Relaxed structures: Fm-3m HfN(100) on C2/m AlNbO4(110)

8 cells of HfN(100) on 2 of AlNbO4(110), with [01-1] along [1-10]; the film is strained by +0.8% and −4.6% in the plane and +0.8% along its normal. The learned potential PET-MAD placed the film on the substrate, for up to three pairs of terminations. DFT then relaxed up to 6 Å on each side of the interface, with the rest of the substrate held and the rest of the film rigid, and the same atoms of each slab alone.

The interface (24 Al, 48 Hf, 48 N, 24 Nb and 96 O atoms), relaxed in r2SCAN+rVV10:
240
Lattice="6.338 0 0 -2.5544 12.3732 0 0 0 48" pbc="T T F"
O 3.994 6.161 7.108
O -0.452 12.348 7.108
O 3.838 2.087 7.463
O -0.608 8.274 7.463
O -0.446 4.483 7.58
O 1.446 10.669 7.58
Al 3.798 0.165 7.752
Al -0.648 6.352 7.752
O 5.607 0.463 7.866
O 1.16 6.65 7.866
Nb 5.616 2.739 8.031
Nb 1.17 8.925 8.031
O 1.046 2.178 8.479
O 2.938 8.364 8.479
Nb 2.882 6.098 8.562
Nb -1.564 12.285 8.562
O 2.7 4.307 8.817
O -1.747 10.494 8.817
Al 2.753 2.523 9.052
Al -1.693 8.71 9.052
O 2.998 0.585 9.35
O 4.89 6.772 9.35
O 4.809 2.817 9.678
O 0.363 9.004 9.678
O 0.851 0.338 10.611
O 2.743 6.524 10.611
O 2.631 2.526 10.956
O 4.523 8.712 10.956
Al 2.703 0.57 11.207
Al 4.595 6.756 11.207
O 4.781 4.952 11.462
O 0.335 11.138 11.462
Nb 4.639 3.178 11.598
Nb 0.193 9.364 11.598
O 4.465 0.881 11.74
O 0.019 7.067 11.74
O -0.02 2.6 12.119
O 1.872 8.786 12.119
Nb 6.158 0.302 12.288
Nb 1.712 6.489 12.288
O 1.577 4.705 12.416
O 3.469 10.892 12.416
Al 1.725 2.892 12.635
Al 3.617 9.078 12.635
O 1.836 0.944 12.855
O 3.728 7.13 12.855
O 3.573 3.113 13.19
O -0.873 9.3 13.19
O 6.104 0.693 14.209
O 1.658 6.879 14.209
O 1.504 2.862 14.543
O 3.396 9.049 14.543
Al 1.615 0.914 14.764
Al 3.507 7.101 14.764
O 3.654 5.287 14.982
O -0.792 11.474 14.982
Nb 3.519 3.504 15.11
Nb -0.927 9.69 15.11
O 3.36 1.206 15.279
O -1.087 7.393 15.279
O 5.206 2.94 15.689
O 0.759 9.126 15.689
Nb 5.046 0.642 15.858
Nb 0.6 6.829 15.858
O 0.465 5.045 15.986
O 2.357 11.232 15.986
Al 0.613 3.232 16.205
Al 2.504 9.418 16.205
O 0.724 1.284 16.425
O 2.616 7.471 16.425
O 2.461 3.453 16.76
O -1.985 9.64 16.76
O 4.992 1.033 17.779
O 0.546 7.219 17.779
O 0.391 3.202 18.114
O 2.283 9.389 18.114
Al 0.502 1.254 18.334
Al 2.394 7.441 18.334
O 2.542 5.627 18.553
O -1.904 11.814 18.553
Nb 2.407 3.844 18.68
Nb -2.039 10.03 18.68
O 2.247 1.546 18.85
O 4.139 7.733 18.85
O 4.093 3.28 19.259
O -0.353 9.466 19.259
Nb 3.934 0.982 19.429
Nb -0.512 7.169 19.429
O -0.647 5.386 19.557
O 1.245 11.572 19.557
Al -0.5 3.572 19.775
Al 1.392 9.758 19.775
O 5.949 1.624 19.995
O 1.503 7.811 19.995
O 1.349 3.793 20.33
O 3.241 9.98 20.33
O 3.88 1.373 21.349
O -0.566 7.559 21.349
O -0.721 3.542 21.684
O 1.171 9.729 21.684
Al 5.728 1.595 21.904
Al 1.282 7.781 21.904
O 1.43 5.967 22.123
O 3.321 12.154 22.123
Nb 1.295 4.184 22.251
Nb 3.186 10.371 22.251
O 1.123 1.898 22.45
O 3.03 8.088 22.459
O 2.981 3.61 22.792
O -1.461 9.813 22.847
Nb 2.819 1.337 23.023
O 4.563 5.753 23.086
Nb 4.721 7.54 23.063
O 0.146 11.921 23.119
Al 4.716 3.938 23.263
Al 0.298 10.112 23.303
O 4.819 1.97 23.564
O 0.428 8.178 23.594
O 0.199 4.166 23.882
O 2.145 10.296 23.906
O 2.742 1.69 24.973
O -1.604 7.828 25.017
O 4.392 3.952 25.104
O 0.101 10.13 25.198
Al 4.516 1.974 25.447
Al 0.182 8.154 25.493
O 4.81 0.179 25.679
O 0.469 6.369 25.681
Nb 0.05 4.617 25.785
Nb 2.122 10.775 25.801
O -0.155 2.327 26.072
O 1.721 3.909 26.332
O 3.809 10.154 26.254
Nb 1.491 1.687 26.599
Al 3.461 4.298 26.597
O 1.718 8.516 26.575
Al -0.784 10.541 26.693
Nb 3.606 7.821 26.77
O 3.687 2.502 27.159
O 3.071 5.951 27.169
O -1.252 12.205 27.217
O 5.191 4.849 27.255
O -0.713 8.788 27.263
O 1.024 10.882 27.437
Hf 1.236 8.882 28.681
Hf 4.319 5.782 29.039
Hf 4.458 8.784 29.206
Hf 4.154 2.61 29.264
N 5.649 1.083 29.4
Hf 1.006 2.664 29.442
N 2.673 4.198 29.42
N 2.677 7.349 29.449
Hf 1.453 11.876 29.392
Hf -1.7 11.97 29.375
N 2.543 1.081 29.517
N -0.5 4.188 29.547
Hf 1.17 5.764 29.48
N -0.3 7.27 29.455
N -0.213 10.331 29.539
N 2.977 10.377 29.451
N 4.307 5.753 31.523
N 0.999 2.647 31.631
N 4.162 2.632 31.574
N 1.154 5.743 31.586
N 4.457 8.82 31.58
N -1.718 11.918 31.573
N 1.454 11.902 31.588
Hf 2.509 1.089 31.734
Hf 5.665 1.093 31.723
Hf -0.54 4.199 31.733
Hf 2.696 4.206 31.719
Hf -0.375 7.288 31.692
Hf 2.811 7.319 31.665
N 1.295 8.826 31.706
Hf -0.221 10.335 31.714
Hf 2.962 10.349 31.696
Hf 0.992 2.639 33.916
Hf 4.162 2.65 33.913
Hf 1.14 5.733 33.898
Hf 4.314 5.741 33.923
Hf 4.459 8.818 33.935
Hf -1.72 11.908 33.905
Hf 1.445 11.914 33.909
N 2.498 1.097 34.019
N 5.667 1.091 34.016
N -0.519 4.186 34.023
N 2.65 4.188 34.014
N -0.361 7.287 33.996
N 2.796 7.281 33.979
Hf 1.292 8.824 33.972
N -0.206 10.364 34.011
N 2.943 10.362 33.999
Hf 2.495 1.092 36.238
Hf 5.664 1.092 36.238
N 0.988 2.639 36.238
N 4.157 2.639 36.238
Hf -0.52 4.186 36.238
Hf 2.649 4.186 36.238
N 1.141 5.732 36.238
N 4.31 5.732 36.238
Hf -0.367 7.279 36.238
Hf 2.802 7.279 36.238
N 1.295 8.825 36.238
N 4.464 8.825 36.238
Hf -0.213 10.372 36.238
Hf 2.956 10.372 36.238
N -1.72 11.919 36.238
N 1.448 11.919 36.238
N 2.499 1.092 38.515
N 5.668 1.092 38.515
Hf 0.989 2.638 38.504
Hf 4.158 2.638 38.504
N -0.516 4.185 38.515
N 2.653 4.185 38.515
Hf 1.142 5.731 38.504
Hf 4.311 5.731 38.504
N -0.363 7.279 38.515
N 2.806 7.279 38.515
Hf 1.296 8.825 38.504
Hf 4.465 8.825 38.504
N -0.209 10.372 38.515
N 2.96 10.372 38.515
Hf -1.719 11.918 38.504
Hf 1.45 11.918 38.504
Hf 2.499 1.092 40.676
Hf 5.668 1.092 40.676
Hf -0.516 4.185 40.676
Hf 2.653 4.185 40.676
Hf -0.362 7.279 40.676
Hf 2.807 7.279 40.676
Hf -0.209 10.372 40.676
Hf 2.96 10.372 40.676
N 0.994 2.64 40.903
N 4.163 2.64 40.903
N 1.148 5.733 40.903
N 4.317 5.733 40.903
N 1.302 8.826 40.903
N 4.471 8.826 40.903
N -1.714 11.919 40.903
N 1.455 11.919 40.903

The strained slab of Fm-3m HfN(100) alone (48 Hf and 48 N atoms), relaxed in r2SCAN+rVV10:
96
Lattice="6.338 0 0 -2.5544 12.3732 0 0 0 25.6" pbc="T T F"
N 2.484 1.094 7.029
N 5.653 1.094 7.029
N -0.532 4.188 7.029
N 2.637 4.188 7.029
N -0.378 7.281 7.029
N 2.791 7.281 7.029
N -0.224 10.374 7.029
N 2.945 10.374 7.029
Hf 0.976 2.641 7.223
Hf 4.145 2.641 7.223
Hf 1.13 5.734 7.223
Hf 4.299 5.734 7.223
Hf 1.283 8.827 7.223
Hf 4.452 8.827 7.223
Hf -1.732 11.921 7.223
Hf 1.437 11.921 7.223
N 0.976 2.641 9.326
N 4.145 2.641 9.326
N 1.13 5.734 9.326
N 4.299 5.734 9.326
N 1.283 8.828 9.326
N 4.452 8.828 9.326
N -1.732 11.921 9.326
N 1.437 11.921 9.326
Hf 2.484 1.094 9.442
Hf 5.653 1.094 9.442
Hf -0.532 4.188 9.442
Hf 2.637 4.188 9.442
Hf -0.378 7.281 9.442
Hf 2.791 7.281 9.442
Hf -0.224 10.374 9.442
Hf 2.945 10.374 9.442
Hf 0.976 2.641 11.593
Hf 4.145 2.641 11.593
Hf 1.129 5.734 11.593
Hf 4.298 5.734 11.593
Hf 1.283 8.827 11.593
Hf 4.452 8.827 11.593
Hf -1.732 11.921 11.593
Hf 1.437 11.921 11.593
N 2.483 1.094 11.729
N 5.653 1.094 11.729
N -0.532 4.188 11.729
N 2.637 4.188 11.729
N -0.378 7.281 11.729
N 2.791 7.281 11.729
N -0.225 10.374 11.729
N 2.944 10.374 11.729
Hf 2.484 1.094 13.931
Hf 5.653 1.094 13.931
N 0.976 2.641 13.931
N 4.145 2.641 13.931
Hf -0.532 4.188 13.931
Hf 2.637 4.188 13.931
N 1.13 5.734 13.931
N 4.299 5.734 13.931
Hf -0.378 7.281 13.931
Hf 2.791 7.281 13.931
N 1.283 8.827 13.931
N 4.452 8.827 13.931
Hf -0.224 10.374 13.931
Hf 2.945 10.374 13.931
N -1.732 11.921 13.931
N 1.437 11.921 13.931
N 2.488 1.094 16.209
N 5.657 1.094 16.209
Hf 0.977 2.64 16.197
Hf 4.146 2.64 16.197
N -0.528 4.187 16.209
N 2.641 4.187 16.209
Hf 1.131 5.733 16.197
Hf 4.3 5.733 16.197
N -0.374 7.281 16.209
N 2.795 7.281 16.209
Hf 1.285 8.827 16.197
Hf 4.454 8.827 16.197
N -0.221 10.374 16.209
N 2.948 10.374 16.209
Hf -1.731 11.92 16.197
Hf 1.438 11.92 16.197
Hf 2.488 1.094 18.369
Hf 5.657 1.094 18.369
Hf -0.527 4.187 18.369
Hf 2.642 4.187 18.369
Hf -0.374 7.281 18.369
Hf 2.795 7.281 18.369
Hf -0.22 10.374 18.369
Hf 2.949 10.374 18.369
N 0.983 2.642 18.596
N 4.152 2.642 18.596
N 1.136 5.735 18.596
N 4.305 5.735 18.596
N 1.29 8.828 18.596
N 4.459 8.828 18.596
N -1.725 11.921 18.596
N 1.444 11.921 18.596
